Relaxed structures from a DFT study of the aqueous equilibrium [Sn(H2O)5]²⁺ + CH2N5⁻ ⇌ [Sn(CH3N5)(OH)(H2O)2]⁺ + 2 H2O; ligand, in any protonation state: 5-aminotetrazolate

They can include metastable forms and fragments. Learned potentials proposed many of the starting structures.

A dissolved species (1 C, 8 H, 5 N, 3 O and 1 Sn atoms, charge +1, singlet), relaxed in B3LYP-D4 in a continuum of water:
18
pbc="F F F"
Sn 0.067 -0.287 -2.06
N -0.638 0.81 1.42
C 0.347 -0.067 1.278
N 0.787 -0.594 0.118
N 1.801 -1.439 0.409
N 2.013 -1.465 1.665
N 1.121 -0.62 2.237
H -0.903 1.149 2.339
H -1.12 1.106 0.556
O -1.301 1.078 -1.254
O -1.531 -2.077 -1.161
O 1.646 1.637 -1.66
H 1.099 -0.475 3.247
H -2.202 0.909 -1.574
H -2.198 -2.34 -1.817
H -2.043 -1.759 -0.398
H 1.697 2.235 -2.424
H 1.358 2.199 -0.92

A dissolved species (1 C, 6 H, 5 N, 2 O and 1 Sn atoms, charge +1, singlet), relaxed in B3LYP-D4 in a continuum of water:
15
pbc="F F F"
Sn 0.677 1.72 1.442
N 0.191 -1.696 -0.045
C 0.448 -0.701 -0.882
N 0.653 0.594 -0.559
N 0.868 1.274 -1.711
N 0.808 0.488 -2.709
N 0.548 -0.751 -2.227
H 0.209 -1.477 0.961
H 0.099 -2.648 -0.387
O 0.403 -0.174 2.235
O -1.642 1.796 0.967
H 0.461 -1.555 -2.85
H 0.517 -0.205 3.198
H -2.091 0.934 1.032
H -2.15 2.4 1.536

A dissolved species (1 C, 10 H, 5 N, 4 O and 1 Sn atoms, charge +1, singlet), relaxed in B3LYP-D4 in a continuum of water:
21
pbc="F F F"
Sn 1.069 -1.143 0.436
N -1.22 1.745 0.929
C -0.976 1.389 -0.383
N -0.098 0.435 -0.749
N -0.189 0.352 -2.093
N -1.078 1.195 -2.503
N -1.598 1.87 -1.46
H -1.894 2.504 1.015
H -0.359 1.938 1.45
O 1.625 1.223 1.601
O -0.658 -2.565 -0.539
O -0.916 -0.871 1.864
O 1.72 -1.563 -2.02
H 1.122 -0.904 -2.451
H 2.084 1.093 2.447
H -0.69 -0.938 2.807
H -1.281 0.042 1.743
H -0.3 -3.296 -1.071
H -1.232 -2.98 0.126
H 2.625 -1.263 -2.209
H 2.244 1.738 1.058

A dissolved species (1 C, 8 H, 5 N, 3 O and 1 Sn atoms, charge +1, singlet), relaxed in B3LYP-D4 in a continuum of water:
18
pbc="F F F"
Sn -1.886 -0.258 0.151
N 1.491 1.267 -0.178
C 1.071 0.448 -1.206
N -0.082 -0.253 -1.186
N -0.172 -0.862 -2.391
N 0.865 -0.533 -3.087
N 1.675 0.285 -2.381
H 2.406 1.682 -0.347
H 1.444 0.829 0.744
O -0.304 -0.243 1.88
O -1.188 2.106 0.234
O -1.179 -2.634 0.269
H -0.214 -1.092 2.348
H -0.457 0.431 2.565
H -0.206 2.183 0.167
H -1.438 2.56 1.055
H -0.224 -2.784 0.373
H -1.6 -3.133 0.99

A dissolved species with 12 outer waters (1 C, 32 H, 5 N, 15 O and 1 Sn atoms, charge +1, singlet), relaxed in B3LYP-D4 in a continuum of water:
54
pbc="F F F"
Sn 1.432 -1.228 -0.928
N 0.018 0.72 1.897
C 1.195 0.108 2.125
N 1.762 -0.831 1.35
N 2.905 -1.219 1.961
N 3.056 -0.58 3.057
N 2.003 0.254 3.19
H -0.127 1.607 2.383
H -0.239 0.704 0.891
O -0.087 0.203 -0.819
O -0.365 -2.767 0.036
O 2.859 0.852 -0.867
H 1.92 0.96 3.967
H -0.969 -0.11 -1.126
H -1.023 -2.902 -0.689
H -0.87 -2.371 0.796
H 2.801 1.234 -1.779
H 2.498 1.568 -0.299
O 1.115 -5.015 -0.624
H 0.632 -4.275 -0.193
H 2.042 -4.892 -0.369
O -4.067 -0.848 0.613
H -4.777 -1.508 0.553
H -4.497 -0.051 0.961
O -1.791 -1.636 2.049
H -2.624 -1.365 1.601
H -1.309 -0.797 2.193
O 2.289 1.975 -3.303
H 1.45 2.317 -2.903
H 2.799 2.764 -3.544
O 0.468 -4.169 -3.183
H 0.798 -4.498 -2.311
H 1.074 -3.451 -3.421
O 0.455 3.579 2.759
H 0.917 3.535 1.886
H 0.059 4.462 2.808
O 1.668 2.356 4.888
H 1.01 2.239 5.591
H 1.216 2.895 4.192
O 1.698 3.183 0.331
H 2.321 3.892 0.108
H 1.044 3.177 -0.408
O 0.078 2.608 -1.834
H 0.05 1.678 -1.447
H -0.822 2.701 -2.214
O -2.621 -0.488 -1.762
H -3.173 -0.602 -0.956
H -2.405 -1.4 -2.058
O -2.509 2.099 -2.851
H -2.586 1.183 -2.498
H -3.303 2.555 -2.534
O -1.863 -3.112 -2.255
H -2.545 -3.798 -2.309
H -1.06 -3.492 -2.7

A dissolved species with 12 outer waters (1 C, 30 H, 5 N, 14 O and 1 Sn atoms, charge +1, singlet), relaxed in B3LYP-D4 in a continuum of water:
51
pbc="F F F"
Sn 1.162 1.486 3.103
N 1.705 -1.343 0.65
C 1.466 -0.139 0.147
N 1.228 1.002 0.833
N 1.059 1.982 -0.078
N 1.17 1.516 -1.26
N 1.434 0.203 -1.16
H 1.602 -1.434 1.667
H 1.747 -2.16 0.028
O 1.122 -0.589 3.284
O -1.107 1.399 2.937
H 1.471 -0.434 -2.011
H 1.365 -0.891 4.188
H -1.402 0.477 2.683
H -1.557 2.053 2.332
O -1.395 -1.085 -3.115
H -1.719 -0.144 -3.165
H -2.023 -1.606 -3.637
O 1.306 -1.553 -3.186
H 1.438 -2.346 -2.614
H 0.327 -1.459 -3.276
O 1.814 -1.406 5.892
H 1.082 -1.86 6.338
H 2.543 -2.046 5.911
O -0.353 3.39 -2.896
H 0.317 2.74 -2.604
H -0.509 3.911 -2.083
O -1.814 -1.039 -0.309
H -2.378 -0.234 -0.322
H -1.593 -1.194 -1.251
O 4.232 -4.664 -1.549
H 4.441 -5.325 -0.869
H 4.355 -5.134 -2.389
O -0.441 4.361 -0.169
H 0.23 3.655 -0.013
H -0.038 5.186 0.141
O 1.758 -3.514 -1.289
H 1.09 -4.211 -1.2
H 2.623 -3.984 -1.38
O -2.342 3.129 1.305
H -1.697 3.693 0.802
H -2.955 3.74 1.742
O -3.358 1.275 -0.43
H -3.061 1.974 0.204
H -4.316 1.196 -0.31
O -1.395 -1.195 2.417
H -0.449 -1.178 2.704
H -1.387 -1.257 1.436
O -2.363 1.447 -3.034
H -1.684 2.161 -3.018
H -2.75 1.448 -2.13

A dissolved species with 12 outer waters (1 C, 34 H, 5 N, 16 O and 1 Sn atoms, charge +1, singlet), relaxed in B3LYP-D4 in a continuum of water:
57
pbc="F F F"
Sn 0.086 -0.318 -1.096
N 0.099 1.278 2.349
C 0.667 0.062 2.276
N 0.724 -0.727 1.193
N 1.435 -1.818 1.542
N 1.807 -1.746 2.764
N 1.343 -0.58 3.249
H -0.134 1.624 3.283
H -0.589 1.462 1.616
O -1.48 0.829 -0.22
O -1.608 -2.074 -0.553
O 1.512 1.809 -0.482
H 1.512 -0.274 4.246
H -1.441 1.759 -0.494
H -1.318 -2.941 -0.947
H -2.435 -1.797 -1.001
H 1.15 2.535 -1.065
H 1.403 2.119 0.432
O -0.648 1.287 -3.289
H -1.582 1.141 -3.58
H -0.065 0.876 -3.975
O 0.326 3.514 -2.154
H 0.888 3.998 -2.778
H -0.077 2.771 -2.677
O 3.784 0.521 -1.319
H 3.037 1.046 -0.945
H 4.587 0.919 -0.951
O -0.799 1.523 5.188
H -1.372 2.049 5.765
H -1.312 0.704 4.955
O 1.57 0.346 5.799
H 0.739 0.881 5.733
H 2.285 0.991 5.916
O -3.612 -0.303 -1.47
H -2.935 0.219 -0.961
H -4.441 -0.215 -0.976
O 1.117 0.086 -4.985
H 1.092 0.358 -5.914
H 2.01 0.364 -4.657
O -0.528 -4.33 -1.53
H -0.879 -5.148 -1.146
H 0.37 -4.215 -1.124
O -1.959 -0.798 4.394
H -2.166 -0.756 3.424
H -1.255 -1.459 4.47
O 3.57 0.83 -4.032
H 3.664 0.738 -3.05
H 3.736 1.768 -4.21
O -3.267 0.777 -3.949
H -3.807 1.576 -4.051
H -3.521 0.403 -3.068
O 1.914 -3.794 -0.438
H 1.784 -3.147 0.297
H 2.37 -4.548 -0.035
O -2.658 -0.695 1.766
H -2.393 -1.496 1.28
H -2.3 0.015 1.187
